Relaxed crystal structures

Ba3Lu2O6 (Cmce), relaxed in r2SCAN:
{"group": "Cmce", "cell": {"a": 6.075, "b": 21.433, "c": 6.08}, "sites": [["Ba", "4a", 0, 0, 0], ["Ba", "8f", 0, 0.1825, 0.9961], ["Lu", "8f", 0, 0.1018, 0.5016], ["O", "8f", 0, 0.1979, 0.5202], ["O", "8e", 0.25, 0.0863, 0.25], ["O", "8e", 0.25, 0.9185, 0.25]]}
